Relaxed structures: GaP0.5Sb0.5/Al0.4375Ga0.5625As0.625Sb0.375 on In0.3125Ga0.6875As(001)

Each layer is strained to the substrate's lattice, and an alloy is one quasirandom cell.

Bulk GaP0.5Sb0.5, strained in its (001) plane (GaP0.5Sb0.5), relaxed in r2SCAN+rVV10:
{"group": "C2", "cell": {"a": 11.574, "b": 11.574, "c": 11.474, "beta": 90.0}, "sites": [["Ga", "2a", 0, 0.2476, 0], ["Ga", "2a", 0, 0.7704, 0], ["Ga", "2b", 0, 0.2315, 0.5], ["Ga", "2b", 0, 0.7485, 0.5], ["Ga", "4c", 0.0068, 0.0088, 0.7633], ["Ga", "4c", 0.0118, 0.4884, 0.7635], ["Ga", "4c", 0.2303, 0.2498, 0.7507], ["Ga", "4c", 0.238, 0.0107, 0.5153], ["Ga", "4c", 0.2416, 0.9923, 0.0106], ["Ga", "4c", 0.2493, 0.2511, 0.2237], ["P", "4c", 0.1166, 0.1255, 0.6332], ["P", "4c", 0.1206, 0.1248, 0.118], ["P", "4c", 0.1252, 0.8817, 0.8822], ["P", "4c", 0.1262, 0.3682, 0.8826], ["Sb", "4c", 0.1254, 0.3704, 0.3689], ["Sb", "4c", 0.1263, 0.8797, 0.3698], ["Sb", "4c", 0.1281, 0.6254, 0.1203], ["Sb", "4c", 0.1325, 0.6243, 0.6313]]}

Bulk Al0.4375Ga0.5625As0.625Sb0.375, strained in its (001) plane (7 Al, 10 As, 9 Ga and 6 Sb atoms), relaxed in r2SCAN+rVV10:
32
Lattice="8.184 0 0 0 8.184 0 0 0 11.7614" pbc="T T T"
Al 0.003 4.088 0.545
Ga 4.09 4.087 0.539
Al 3.99 0.002 0.629
Al 0.111 0 0.663
As 2.079 8.183 2.144
Sb 6.115 0.002 2.158
Sb 2.071 4.092 2.154
Sb 6.113 4.094 2.155
Ga 2.132 1.943 3.645
Al 2.149 6.257 3.654
Ga 6.035 2.047 3.756
Al 6.02 6.142 3.78
Sb 0.026 2.007 5.193
As 4.048 2.015 5.192
Sb 0.033 6.174 5.202
As 4.043 6.173 5.218
Ga 3.991 4.083 6.571
Ga 4.081 0.01 6.672
Ga 0.123 4.086 6.719
Al 0 0 6.856
As 2.085 0.001 8.148
As 6.095 0.002 8.147
As 2.092 4.092 8.139
Sb 6.117 4.086 8.123
Ga 2.072 2.045 9.529
Al 2.069 6.14 9.531
Ga 6.12 1.949 9.625
Ga 6.117 6.232 9.621
As 0.035 2.008 10.963
As 4.063 2.017 10.975
As 0.033 6.172 10.962
As 4.061 6.165 10.976

A superlattice of the two layers (12 Al, 13 As, 36 Ga, 14 P and 21 Sb atoms), relaxed in r2SCAN:
96
Lattice="8.184 0 0 0 8.184 0 0 0 34.8611" pbc="T T T"
Ga 4.195 4.089 0.715
Ga 4.096 0.013 0.837
Ga 8.064 4.053 0.821
Ga 8.178 0.041 0.954
P 2.052 0.032 2.204
P 6.122 0.02 2.185
Sb 2.055 4.079 2.242
P 6.117 4.069 2.155
Ga 6.2 6.14 3.437
Ga 6.122 2.034 3.522
Ga 1.931 6.312 3.599
Ga 2.059 1.892 3.679
P 4.139 1.973 4.927
P 8.136 2.005 4.877
P 8.113 6.191 4.872
Sb 4.117 6.163 5.019
Ga 8.161 4.095 6.11
Ga 8.047 0.014 6.259
Ga 4.09 3.879 6.308
Ga 4.257 0.167 6.458
Sb 2.005 0.05 7.816
P 6.211 0.076 7.783
Sb 1.975 4.022 7.799
Sb 6.187 4.054 7.807
Ga 6.152 6.327 9.136
Ga 6.294 1.892 9.313
Ga 2.056 6.122 9.316
Ga 1.854 2.038 9.491
Sb 4.132 2.005 10.824
P 8.105 1.978 10.843
Sb 4.166 6.192 10.827
Sb 8.13 6.166 10.812
Ga 8.01 3.923 12.185
Ga 8.172 0.129 12.342
Ga 4.316 4.091 12.353
Ga 4.092 0.014 12.5
Sb 2.012 4.061 13.621
P 6.191 0.03 13.72
P 1.987 0.054 13.713
P 6.225 4.04 13.751
Ga 6.302 6.155 14.981
Ga 1.871 6.265 15.019
Ga 6.171 2.001 15.109
Ga 2.034 1.944 15.158
P 4.101 1.996 16.407
Sb 4.093 6.158 16.388
P 0.005 2.007 16.48
P 8.179 6.178 16.47
Al 0.01 4.084 17.712
Al 0.057 0.011 17.838
Ga 4.088 3.932 17.757
Al 4.039 0.146 17.88
As 2.058 0.026 19.309
Sb 6.131 0.023 19.422
Sb 2.06 4.073 19.353
Sb 6.127 4.072 19.351
Al 2.155 6.269 20.819
Ga 2.096 1.938 20.862
Ga 6.058 2.068 21.005
Al 6.007 6.123 20.978
Sb 0.029 2.01 22.449
As 4.038 2.019 22.395
Sb 0.037 6.176 22.386
As 4.032 6.173 22.414
Ga 3.985 4.086 23.78
Ga 4.08 0.011 23.877
Ga 0.129 4.107 23.937
Al 8.183 8.166 24.074
Sb 6.116 4.094 25.339
As 2.094 4.1 25.356
As 2.085 8.181 25.364
As 6.093 8.182 25.366
Ga 2.071 2.05 26.742
Ga 6.119 1.951 26.846
Al 2.069 6.14 26.75
Ga 6.112 6.234 26.85
As 0.042 2.012 28.188
As 4.055 2.021 28.199
As 0.04 6.173 28.189
As 4.05 6.164 28.196
Al 0.006 4.09 29.539
Ga 4.094 4.093 29.531
Al 3.967 8.182 29.607
Al 0.142 0.003 29.65
Sb 6.116 8.175 31.078
Sb 2.076 4.104 31.152
Sb 6.116 4.099 31.153
As 2.09 8.183 31.182
Ga 2.157 1.974 32.667
Ga 6.02 2.002 32.692
Al 2.159 6.239 32.698
Al 6.028 6.184 32.744
Sb 8.175 2.003 34.136
As 4.096 2.012 34.2
Sb 0.004 6.181 34.215
As 4.091 6.184 34.228
